Relaxed point defects in Ba3PdSb2 (Pnma)

Each is one defect in a periodic cell, named by the atoms that it adds and removes. Nearby atoms may have rearranged, and its site needn't be the most stable one. Unless it was free, the lattice is the bulk crystal's, which may come from another functional.

One Pd vacancy (Ba36Pd11Sb24), relaxed in r2SCAN+rVV10:
71
Lattice="0 0 12.9764 13.5125 0 0 13.5125 14.7044 12.9764" pbc="T T T"
Ba 14.192 1.225 1.63
Pd 8.389 1.225 1.774
Ba 3.709 3.656 3.891
Sb 13.75 3.778 3.964
Ba 7.498 1.225 4.921
Ba 11.951 1.225 5.785
Ba 11.933 6.158 5.819
Sb 17.533 6.115 6.324
Sb 4.127 1.225 6.381
Sb 9.511 3.674 6.64
Ba 15.058 3.678 7.11
Ba 6.051 3.668 8.08
Ba 19.528 8.578 8.075
Pd 11.883 3.669 8.237
Pd 11.873 8.578 8.264
Sb 13.237 1.225 8.93
Sb 13.227 6.114 8.961
Ba 9.789 1.225 9.113
Ba 9.78 6.115 9.134
Ba 3.036 1.225 10.337
Ba 16.53 6.101 10.346
Ba 16.53 11.054 10.346
Sb 6.475 1.225 10.519
Sb 6.454 6.123 10.501
Sb 19.966 11.032 10.501
Pd 5.104 3.675 11.227
Pd 18.622 8.578 11.199
Ba 12.783 3.666 11.391
Ba 12.773 8.578 11.373
Ba 8.308 3.671 12.32
Ba 8.301 8.578 12.3
Ba 21.821 13.484 12.32
Sb 16.236 3.659 12.844
Sb 16.246 8.578 12.787
Sb 16.236 13.496 12.844
Sb 10.757 6.129 13.098
Sb 10.757 11.026 13.098
Sb 10.783 1.225 13.154
Ba 5.194 1.225 13.65
Ba 18.691 6.127 13.65
Ba 18.691 11.028 13.65
Ba 14.227 6.153 14.524
Ba 14.227 11.002 14.524
Pd 8.388 6.131 14.74
Pd 21.9 11.024 14.74
Sb 7.027 3.683 15.47
Sb 20.564 8.578 15.462
Sb 20.539 13.472 15.47
Ba 10.473 3.706 15.605
Ba 10.491 8.578 15.573
Ba 23.986 13.449 15.605
Ba 17.245 8.578 16.824
Sb 13.75 13.377 16.94
Ba 17.222 13.499 16.867
Sb 13.802 8.578 16.979
Pd 15.182 6.174 17.7
Pd 15.182 10.981 17.7
Ba 7.482 6.129 17.893
Ba 20.995 11.027 17.893
Ba 11.933 10.997 18.795
Sb 17.533 11.041 19.301
Sb 23.024 13.481 19.616
Sb 9.471 8.578 19.658
Ba 15.087 8.578 20.136
Ba 15.058 13.477 20.086
Ba 19.564 13.487 21.057
Pd 25.396 13.486 21.214
Sb 13.227 11.041 21.937
Ba 23.293 11.04 22.11
Pd 18.617 13.48 24.204
Ba 12.783 13.489 24.367

Cs in place of one Ba atom (Ba47CsPd16Sb32, charge -1), relaxed in r2SCAN+rVV10:
96
Lattice="0 9.8029 12.9764 0 9.8029 -12.9764 -13.5125 9.8029 0" pbc="T T T"
Ba -8.327 15.923 -12.324
Sb -6.464 13.483 -10.481
Ba -3.002 13.42 -10.381
Ba -9.827 18.408 -9.15
Sb -13.245 18.347 -8.903
Pd -11.869 15.92 -8.239
Pd -11.891 20.836 -8.179
Ba -6.047 15.935 -8.058
Ba -6.046 11.027 -8.044
Ba -1.556 11.029 -7.15
Sb -9.488 15.937 -6.666
Sb -9.499 20.833 -6.644
Sb -4.039 8.578 -6.325
Sb -4.037 13.479 -6.324
Ba -11.949 13.485 -5.806
Ba -11.946 18.384 -5.788
Ba -11.944 23.279 -5.785
Ba -7.483 13.48 -4.951
Ba -7.482 18.391 -4.949
Pd -1.661 8.57 -4.707
Pd -1.659 13.486 -4.706
Sb -0.321 6.116 -3.995
Sb -0.324 11.028 -3.978
Sb -0.319 15.943 -3.993
Ba -3.758 6.119 -3.852
Ba -3.76 11.029 -3.852
Ba -3.756 15.937 -3.851
Ba -10.491 11.027 -2.669
Ba -10.499 15.974 -2.693
Ba -10.524 20.831 -2.65
Sb -7.041 11.03 -2.5
Sb -7.055 15.939 -2.521
Sb -7.092 20.831 -2.511
Pd -8.361 8.569 -1.823
Pd -8.361 13.486 -1.827
Pd -8.418 18.385 -1.788
Pd -8.418 23.275 -1.787
Ba -0.748 8.568 -1.558
Ba -0.747 13.488 -1.557
Ba -0.722 3.652 -1.546
Ba -0.721 18.407 -1.544
Ba -5.191 8.577 -0.68
Ba -5.191 13.481 -0.681
Ba -5.235 18.346 -0.691
Sb -10.724 8.509 -0.275
Sb -10.725 13.549 -0.28
Sb -10.787 18.388 -0.167
Sb -10.787 23.274 -0.166
Sb -2.925 20.833 0.009
Sb -2.733 6.121 0.189
Sb -2.745 11.029 0.184
Sb -2.734 15.937 0.187
Ba -8.376 11.029 0.64
Ba -8.327 15.935 0.65
Ba -8.33 20.83 0.662
Cs -12.88 11.03 1.412
Ba -12.768 15.908 1.587
Ba -12.788 20.831 1.571
Ba -12.768 25.754 1.586
Pd -5.113 6.126 1.776
Pd -5.133 11.028 1.766
Pd -5.113 15.931 1.775
Pd -5.176 20.832 1.751
Sb -6.478 8.581 2.473
Sb -6.478 13.475 2.473
Sb -6.463 18.373 2.495
Ba -3.002 18.441 2.595
Ba -3.028 8.576 2.658
Ba -3.028 13.482 2.658
Ba -9.826 13.454 3.828
Ba -9.773 18.38 3.841
Ba -9.774 23.282 3.839
Sb -13.217 18.382 4.009
Sb -13.218 23.279 4.008
Sb -13.244 13.513 4.076
Pd -11.866 15.939 4.739
Pd -11.875 20.832 4.726
Ba -6.057 11.028 4.915
Ba -6.048 15.923 4.919
Ba -1.592 6.131 5.814
Ba -1.58 11.028 5.818
Ba -1.592 15.926 5.812
Sb -9.486 15.924 6.313
Sb -9.5 20.833 6.321
Sb -4.035 8.588 6.65
Sb -4.036 13.468 6.649
Ba -11.948 18.376 7.171
Ba -7.482 13.47 8.029
Ba -7.483 18.381 8.027
Pd -1.653 8.586 8.265
Pd -1.655 13.47 8.263
Sb -0.306 11.029 8.971
Ba -3.756 11.028 9.172
Ba -10.499 15.887 10.287
Sb -7.055 15.923 10.457
Ba -5.235 13.514 12.286

One interstitial H atom (Ba24HPd8Sb16), relaxed in r2SCAN+rVV10 with the lattice free:
49
Lattice="0 9.6943 0 -0.0097 0 13.2328 13.5031 -14.5414 -13.2441" pbc="T T T"
Ba 12.01 -8.445 -7.347
Ba 12.01 -3.626 -7.347
Sb 9.566 -1.189 -6.629
Sb 9.513 -6.036 -6.469
Pd 11.961 -10.883 -5.016
Ba 6.079 -6.036 -5.013
Ba 6.054 -1.189 -5.016
Pd 11.849 -6.036 -4.88
Sb 13.229 -13.328 -4.158
Sb 13.229 -8.437 -4.158
Ba 9.777 -8.601 -3.966
Ba 9.777 -3.47 -3.966
H 10.099 -1.189 -2.707
Ba 3.001 1.258 -2.677
Ba 3.001 6.059 -2.677
Sb 6.451 -3.618 -2.547
Sb 6.451 1.24 -2.547
Pd 5.1 -1.189 -1.835
Pd 5.107 3.659 -1.809
Ba 12.564 -10.883 -1.722
Ba 12.757 -6.036 -1.664
Ba 8.354 -6.036 -0.705
Ba 8.392 -1.189 -0.746
Sb 2.736 -1.189 -0.211
Sb 2.754 3.659 -0.169
Sb 10.826 -8.422 0.243
Sb 10.826 -3.65 0.243
Ba 5.218 -3.599 0.631
Ba 5.218 1.222 0.631
Ba 0.77 1.242 1.591
Ba 0.77 6.075 1.591
Pd 8.438 -8.463 1.764
Pd 8.438 -3.608 1.764
Sb 7.082 -6.036 2.47
Sb 7.084 -1.189 2.488
Ba 10.529 -10.883 2.697
Ba 10.53 -6.036 2.723
Ba 3.812 -1.189 3.931
Ba 3.802 3.659 3.914
Sb 0.373 3.659 4.061
Sb 0.383 8.506 4.069
Pd 1.727 1.236 4.802
Pd 1.727 6.081 4.802
Ba 7.524 -3.619 4.953
Ba 7.524 1.242 4.953
Sb 4.083 -3.616 6.425
Sb 4.083 1.239 6.425
Ba 1.598 3.659 7.246
Ba 1.626 -1.189 7.256

One Sb vacancy (Ba24Pd8Sb15, charge +1), relaxed in r2SCAN+rVV10:
47
Lattice="0 9.8029 0 0 0 12.9764 13.5125 0 0" pbc="T T T"
Sb 10.688 1.22 0.054
Sb 10.802 6.122 0.194
Ba 5.312 1.231 0.461
Ba 5.142 6.119 0.739
Ba 0.729 1.212 1.56
Ba 0.757 6.111 1.57
Pd 8.385 1.225 1.695
Pd 8.418 6.127 1.763
Sb 7.059 3.66 2.466
Sb 7.054 8.586 2.467
Ba 10.521 3.627 2.622
Ba 10.519 8.614 2.63
Ba 3.762 3.626 3.861
Ba 3.763 8.635 3.853
Sb 0.315 3.675 4.009
Sb 0.318 8.577 4.012
Pd 1.664 6.13 4.712
Pd 1.641 1.22 4.757
Ba 7.484 1.229 4.917
Ba 7.497 6.128 4.909
Ba 11.947 1.231 5.827
Ba 11.922 6.12 5.796
Sb 4.056 6.127 6.312
Sb 4.044 1.226 6.427
Sb 9.46 3.651 6.7
Sb 9.472 8.589 6.668
Ba 1.565 3.679 7.169
Ba 1.57 8.55 7.173
Ba 6.029 8.557 8.05
Ba 6.024 3.694 8.059
Pd 11.85 3.647 8.265
Pd 11.858 8.584 8.258
Sb 13.245 1.212 8.987
Sb 13.189 6.116 8.956
Ba 9.771 6.128 9.12
Ba 9.799 1.202 9.191
Ba 3.129 1.225 10.272
Ba 2.969 6.118 10.29
Sb 6.473 6.138 10.474
Pd 5.015 3.914 11.238
Pd 5.008 8.349 11.242
Ba 12.795 3.684 11.406
Ba 12.798 8.576 11.405
Ba 8.332 3.76 12.303
Ba 8.331 8.501 12.319
Sb 2.737 3.624 12.825
Sb 2.738 8.625 12.81

One Sb vacancy (Ba24Pd8Sb15, charge +3), loosely relaxed in r2SCAN+rVV10:
47
Lattice="0 9.8029 0 0 0 12.9764 13.5125 0 0" pbc="T T T"
Sb 10.836 6.124 0.275
Ba 5.358 1.216 0.471
Ba 5.168 6.125 0.796
Ba 0.733 1.208 1.551
Ba 0.792 6.119 1.574
Pd 8.37 1.218 1.658
Pd 8.422 6.12 1.778
Sb 7.075 3.633 2.465
Sb 7.072 8.606 2.469
Ba 10.541 3.593 2.651
Ba 10.538 8.653 2.651
Ba 3.784 3.602 3.867
Ba 3.786 8.652 3.877
Sb 0.349 3.662 3.983
Sb 0.351 8.579 3.997
Pd 1.663 6.116 4.698
Pd 1.655 1.217 4.761
Ba 7.484 1.231 4.948
Ba 7.535 6.128 4.889
Ba 11.957 1.224 5.827
Ba 11.915 6.122 5.77
Sb 4.048 6.128 6.291
Sb 4.035 1.231 6.5
Sb 9.457 3.646 6.696
Sb 9.453 8.597 6.698
Ba 1.535 3.695 7.156
Ba 1.551 8.54 7.171
Ba 5.985 3.752 8.001
Ba 5.992 8.521 7.998
Pd 11.847 3.643 8.247
Pd 11.85 8.592 8.249
Sb 13.251 1.217 8.983
Sb 13.167 6.121 8.952
Ba 9.771 6.122 9.081
Ba 9.845 1.229 9.185
Ba 3.019 1.223 10.263
Ba 2.901 6.105 10.259
Sb 6.5 6.142 10.435
Pd 4.966 4.051 11.295
Pd 4.946 8.203 11.29
Ba 12.769 3.686 11.404
Ba 12.767 8.572 11.401
Ba 8.381 3.851 12.337
Ba 8.397 8.414 12.344
Sb 2.769 3.596 12.816
Sb 2.752 8.639 12.792
Sb 10.621 1.231 12.969

One Sb vacancy (Ba24Pd8Sb15, charge -1), relaxed in r2SCAN+rVV10:
47
Lattice="0 9.8029 0 0 0 12.9764 13.5125 0 0" pbc="T T T"
Sb 10.728 1.216 0.068
Sb 10.818 6.12 0.18
Ba 5.343 1.256 0.427
Ba 5.19 6.144 0.724
Ba 0.748 1.224 1.579
Ba 0.77 6.113 1.578
Pd 8.42 1.222 1.701
Pd 8.444 6.136 1.756
Sb 7.067 3.657 2.464
Sb 7.07 8.599 2.47
Ba 10.525 3.63 2.629
Ba 10.528 8.595 2.629
Ba 3.777 3.622 3.813
Ba 3.765 8.618 3.802
Sb 0.32 3.675 4.028
Sb 0.322 8.571 4.034
Pd 1.689 6.128 4.722
Pd 1.664 1.218 4.755
Ba 7.456 1.23 4.932
Ba 7.494 6.121 4.909
Ba 11.954 1.229 5.829
Ba 11.933 6.119 5.803
Sb 4.071 6.122 6.33
Sb 4.062 1.217 6.42
Sb 9.473 3.647 6.664
Sb 9.482 8.582 6.67
Ba 1.586 3.684 7.171
Ba 1.597 8.566 7.188
Ba 6.027 3.672 8.083
Ba 6.054 8.54 8.059
Pd 11.863 8.587 8.25
Pd 11.841 3.646 8.277
Sb 13.246 1.224 8.984
Sb 13.204 6.118 8.953
Ba 9.792 1.201 9.215
Ba 9.782 6.104 9.154
Ba 3.167 1.234 10.288
Ba 2.992 6.136 10.302
Sb 6.496 6.13 10.498
Pd 5.005 3.909 11.243
Pd 5.015 8.387 11.24
Ba 12.804 3.681 11.426
Ba 12.804 8.581 11.393
Ba 8.321 3.743 12.306
Ba 8.313 8.521 12.31
Sb 2.732 3.644 12.853
Sb 2.722 8.626 12.852

One Sb vacancy (Ba24Pd8Sb15, atomic moments summing to 0.3 μB), loosely relaxed in r2SCAN+rVV10:
47
Lattice="0 9.8029 0 0 0 12.9764 13.5125 0 0" pbc="T T T"
Sb 10.702 1.226 0.058
Sb 10.804 6.128 0.187
Ba 5.315 1.25 0.446
Ba 5.155 6.134 0.727
Ba 0.743 1.218 1.567
Ba 0.756 6.119 1.574
Pd 8.396 1.229 1.692
Pd 8.423 6.13 1.755
Sb 7.058 3.664 2.459
Sb 7.056 8.596 2.462
Ba 10.517 3.634 2.615
Ba 10.513 8.61 2.621
Ba 3.766 3.62 3.825
Ba 3.757 8.637 3.814
Sb 0.311 3.679 4.017
Sb 0.31 8.577 4.023
Pd 1.67 6.133 4.715
Pd 1.646 1.222 4.754
Ba 7.451 1.235 4.914
Ba 7.484 6.13 4.898
Ba 11.948 1.236 5.824
Ba 11.92 6.122 5.795
Sb 4.06 6.129 6.312
Sb 4.045 1.227 6.427
Sb 9.463 3.655 6.672
Sb 9.472 8.591 6.663
Ba 1.571 3.687 7.168
Ba 1.577 8.564 7.177
Ba 6.013 3.69 8.069
Ba 6.031 8.548 8.052
Pd 11.84 3.65 8.265
Pd 11.854 8.591 8.251
Sb 13.188 6.122 8.95
Sb 13.24 1.222 8.981
Ba 9.77 6.117 9.135
Ba 9.79 1.21 9.203
Ba 3.147 1.235 10.271
Ba 2.975 6.134 10.289
Sb 6.482 6.141 10.487
Pd 4.995 3.921 11.239
Pd 5.007 8.376 11.241
Ba 12.786 3.682 11.411
Ba 12.8 8.583 11.397
Ba 8.323 3.757 12.296
Ba 8.317 8.517 12.313
Sb 2.728 3.641 12.837
Sb 2.722 8.628 12.821

One Sb vacancy (Ba24Pd8Sb15, charge +2, atomic moments summing to 0.3 μB), loosely relaxed in r2SCAN+rVV10:
47
Lattice="0 9.8029 0 0 0 12.9764 13.5125 0 0" pbc="T T T"
Sb 10.672 1.223 0.032
Sb 10.814 6.123 0.222
Ba 5.36 1.223 0.446
Ba 5.149 6.122 0.787
Ba 0.719 1.211 1.559
Ba 0.767 6.118 1.58
Pd 8.387 1.221 1.681
Pd 8.42 6.127 1.761
Sb 7.067 3.644 2.459
Sb 7.061 8.597 2.463
Ba 10.528 3.617 2.629
Ba 10.526 8.628 2.638
Ba 3.777 3.614 3.869
Ba 3.775 8.646 3.873
Sb 0.335 3.672 3.991
Sb 0.333 8.578 4.005
Pd 1.671 6.13 4.702
Pd 1.645 1.224 4.75
Ba 7.479 1.233 4.93
Ba 7.514 6.123 4.892
Ba 11.954 1.231 5.827
Ba 11.917 6.12 5.781
Sb 4.063 6.125 6.306
Sb 4.043 1.226 6.465
Sb 9.459 3.651 6.702
Sb 9.462 8.592 6.681
Ba 1.553 3.688 7.153
Ba 1.563 8.542 7.163
Ba 6.003 3.706 8.045
Ba 6.01 8.552 8.037
Pd 11.857 8.59 8.249
Pd 11.852 3.645 8.256
Sb 13.176 6.117 8.949
Sb 13.254 1.216 8.981
Ba 9.779 6.127 9.103
Ba 9.818 1.209 9.196
Ba 3.075 1.222 10.271
Ba 2.919 6.112 10.264
Sb 6.499 6.139 10.457
Pd 4.97 4.022 11.282
Pd 4.956 8.233 11.281
Ba 12.772 3.679 11.404
Ba 12.769 8.579 11.398
Ba 8.366 3.792 12.313
Ba 8.369 8.468 12.329
Sb 2.755 3.61 12.825
Sb 2.743 8.635 12.805

One Sb vacancy (Ba24Pd8Sb15, charge +2, atomic moments summing to 0.2 μB), relaxed in HSE06:
47
Lattice="0 9.8029 0 0 0 12.9764 13.5125 0 0" pbc="T T T"
Sb 10.659 1.225 0.017
Sb 10.827 6.12 0.215
Ba 5.324 1.224 0.507
Ba 5.164 6.124 0.781
Ba 0.751 1.214 1.564
Ba 0.764 6.122 1.584
Pd 8.382 1.224 1.664
Pd 8.431 6.129 1.762
Sb 7.074 3.648 2.456
Sb 7.07 8.595 2.461
Ba 10.538 3.618 2.596
Ba 10.537 8.625 2.602
Ba 3.782 3.614 3.908
Ba 3.781 8.646 3.91
Sb 0.342 3.672 3.992
Sb 0.341 8.585 4
Pd 1.669 6.135 4.711
Pd 1.646 1.229 4.767
Ba 7.502 1.23 4.92
Ba 7.518 6.123 4.884
Ba 11.95 1.231 5.821
Ba 11.924 6.123 5.786
Sb 4.052 6.126 6.313
Sb 4.042 1.226 6.493
Sb 9.457 3.643 6.697
Sb 9.465 8.592 6.677
Ba 1.549 3.687 7.154
Ba 1.558 8.544 7.163
Ba 6 3.744 8.031
Ba 6.004 8.513 8.024
Pd 11.851 3.648 8.24
Pd 11.858 8.583 8.237
Sb 13.174 6.115 8.948
Sb 13.235 1.216 8.974
Ba 9.765 6.124 9.07
Ba 9.84 1.209 9.156
Ba 3 1.221 10.29
Ba 2.905 6.113 10.31
Sb 6.49 6.135 10.466
Pd 4.979 4.006 11.29
Pd 4.965 8.242 11.287
Ba 12.767 3.677 11.392
Ba 12.767 8.574 11.388
Ba 8.379 3.816 12.328
Ba 8.383 8.441 12.342
Sb 2.756 3.606 12.817
Sb 2.746 8.638 12.801

One Sb vacancy (Ba24Pd8Sb15, charge +1), relaxed in HSE06:
47
Lattice="0 9.8029 0 0 0 12.9764 13.5125 0 0" pbc="T T T"
Sb 10.689 1.225 0.047
Sb 10.808 6.121 0.184
Ba 5.283 1.231 0.501
Ba 5.157 6.12 0.737
Ba 0.757 1.213 1.566
Ba 0.76 6.118 1.579
Pd 8.386 1.227 1.681
Pd 8.426 6.128 1.761
Sb 7.071 3.661 2.465
Sb 7.068 8.585 2.465
Ba 10.53 3.633 2.588
Ba 10.53 8.608 2.595
Ba 3.771 3.627 3.893
Ba 3.772 8.632 3.889
Sb 0.324 3.674 4.007
Sb 0.325 8.581 4.01
Pd 1.665 6.133 4.72
Pd 1.643 1.223 4.769
Ba 7.497 1.226 4.907
Ba 7.499 6.125 4.898
Ba 11.948 1.231 5.829
Ba 11.928 6.125 5.797
Sb 4.047 6.125 6.319
Sb 4.039 1.227 6.446
Sb 9.46 3.645 6.694
Sb 9.473 8.592 6.662
Ba 1.558 3.681 7.165
Ba 1.562 8.549 7.169
Ba 6.018 8.538 8.046
Ba 6.019 3.714 8.055
Pd 11.856 8.579 8.244
Pd 11.848 3.651 8.251
Sb 13.228 1.213 8.979
Sb 13.182 6.115 8.955
Ba 9.814 1.202 9.149
Ba 9.759 6.128 9.09
Ba 3.076 1.227 10.306
Ba 2.95 6.117 10.333
Sb 6.465 6.135 10.477
Pd 5.022 3.904 11.25
Pd 5.012 8.351 11.252
Ba 12.783 3.675 11.396
Ba 12.787 8.573 11.392
Ba 8.344 3.777 12.314
Ba 8.343 8.483 12.33
Sb 2.741 3.628 12.827
Sb 2.739 8.622 12.811

One Sb vacancy (Ba24Pd8Sb15, atomic moments summing to 0.2 μB), relaxed in HSE06:
47
Lattice="0 9.8029 0 0 0 12.9764 13.5125 0 0" pbc="T T T"
Sb 10.7 1.227 0.05
Sb 10.813 6.127 0.177
Ba 5.285 1.246 0.504
Ba 5.177 6.136 0.727
Ba 0.781 1.219 1.578
Ba 0.764 6.123 1.581
Pd 8.397 1.231 1.68
Pd 8.435 6.134 1.756
Sb 7.075 3.668 2.458
Sb 7.071 8.593 2.459
Ba 10.529 3.637 2.59
Ba 10.526 8.61 2.594
Ba 3.766 8.639 3.848
Ba 3.771 3.619 3.853
Sb 0.317 3.679 4.013
Sb 0.318 8.582 4.018
Pd 1.67 6.136 4.722
Pd 1.646 1.227 4.772
Ba 7.466 1.228 4.904
Ba 7.486 6.125 4.891
Ba 11.946 1.236 5.824
Ba 11.927 6.129 5.798
Sb 4.051 6.126 6.319
Sb 4.041 1.228 6.447
Sb 9.462 3.65 6.663
Sb 9.471 8.596 6.658
Ba 1.563 3.69 7.163
Ba 1.568 8.562 7.169
Ba 6.018 8.532 8.043
Ba 6.011 3.714 8.057
Pd 11.84 3.655 8.249
Pd 11.851 8.585 8.241
Sb 13.219 1.222 8.975
Sb 13.181 6.122 8.953
Ba 9.757 6.115 9.105
Ba 9.805 1.212 9.158
Ba 3.088 1.234 10.296
Ba 2.954 6.129 10.322
Sb 6.472 6.135 10.492
Pd 5.002 3.908 11.25
Pd 5.009 8.376 11.251
Ba 12.777 3.68 11.397
Ba 12.785 8.582 11.389
Ba 8.334 3.777 12.308
Ba 8.327 8.498 12.323
Sb 2.725 3.638 12.828
Sb 2.723 8.628 12.818

One Sb vacancy (Ba24Pd8Sb15, charge -1), relaxed in HSE06:
47
Lattice="0 9.8029 0 0 0 12.9764 13.5125 0 0" pbc="T T T"
Sb 10.725 1.22 0.063
Sb 10.826 6.122 0.176
Ba 5.318 1.253 0.485
Ba 5.216 6.147 0.728
Ba 0.783 1.216 1.589
Ba 0.781 6.12 1.592
Pd 8.421 1.226 1.688
Pd 8.454 6.139 1.755
Sb 7.082 3.661 2.458
Sb 7.087 8.597 2.467
Ba 10.536 3.637 2.603
Ba 10.538 8.597 2.604
Ba 3.785 3.623 3.832
Ba 3.773 8.616 3.827
Sb 0.325 3.675 4.025
Sb 0.325 8.575 4.034
Pd 1.687 6.13 4.731
Pd 1.664 1.222 4.771
Ba 7.478 1.225 4.915
Ba 7.498 6.116 4.898
Ba 11.951 1.229 5.829
Ba 11.936 6.122 5.806
Sb 4.065 6.119 6.332
Sb 4.058 1.219 6.434
Sb 9.475 3.649 6.653
Sb 9.482 8.586 6.655
Ba 1.583 3.686 7.17
Ba 1.588 8.566 7.182
Ba 6.019 3.701 8.075
Ba 6.039 8.52 8.056
Pd 11.856 8.579 8.239
Pd 11.842 3.648 8.26
Sb 13.227 1.22 8.976
Sb 13.197 6.117 8.958
Ba 9.769 6.1 9.137
Ba 9.809 1.202 9.181
Ba 3.107 1.23 10.298
Ba 2.973 6.134 10.331
Sb 6.49 6.124 10.511
Pd 5.004 3.897 11.256
Pd 5.019 8.391 11.256
Ba 12.79 3.672 11.407
Ba 12.795 8.58 11.387
Ba 8.334 3.765 12.312
Ba 8.32 8.504 12.321
Sb 2.722 8.63 12.849
Sb 2.732 3.64 12.853

One Sb vacancy (Ba24Pd8Sb15, charge +3), relaxed in HSE06:
47
Lattice="0 9.8029 0 0 0 12.9764 13.5125 0 0" pbc="T T T"
Sb 10.853 6.123 0.272
Ba 5.32 1.219 0.557
Ba 5.18 6.126 0.806
Ba 0.761 1.211 1.561
Pd 8.362 1.222 1.641
Ba 0.785 6.123 1.583
Pd 8.434 6.125 1.779
Sb 7.078 3.639 2.461
Sb 7.077 8.604 2.464
Ba 10.541 3.593 2.619
Ba 10.546 8.653 2.622
Ba 3.787 3.6 3.912
Ba 3.786 8.657 3.92
Sb 0.36 3.661 3.982
Sb 0.355 8.588 3.992
Pd 1.658 6.123 4.699
Pd 1.653 1.222 4.774
Ba 7.511 1.229 4.938
Ba 7.547 6.127 4.873
Ba 11.953 1.224 5.819
Ba 11.917 6.13 5.78
Sb 4.033 6.127 6.293
Sb 4.041 1.23 6.54
Sb 9.456 3.641 6.695
Sb 9.457 8.595 6.692
Ba 1.533 3.695 7.15
Ba 1.543 8.54 7.161
Ba 5.983 3.802 7.977
Ba 5.99 8.465 7.975
Pd 11.851 3.646 8.231
Pd 11.854 8.584 8.236
Sb 13.167 6.118 8.95
Sb 13.234 1.216 8.972
Ba 9.765 6.121 9.047
Ba 9.877 1.223 9.152
Ba 2.934 1.219 10.27
Ba 2.869 6.11 10.296
Sb 6.507 6.138 10.448
Pd 4.968 4.052 11.3
Pd 4.951 8.198 11.295
Ba 12.76 3.685 11.389
Ba 12.761 8.569 11.386
Ba 8.41 3.879 12.358
Ba 8.415 8.383 12.363
Sb 2.777 3.587 12.809
Sb 2.761 8.65 12.79
Sb 10.602 1.227 12.946
